Relaxed crystal structures

Ti2AlN (P63/mmc), relaxed in PBE:
{"group": "P6_3/mmc", "cell": {"a": 2.993, "c": 13.64}, "sites": [["Al", "2d", "1/3", "2/3", 0.75], ["Ti", "4f", "1/3", "2/3", 0.0854], ["N", "2a", 0, 0, 0]]}
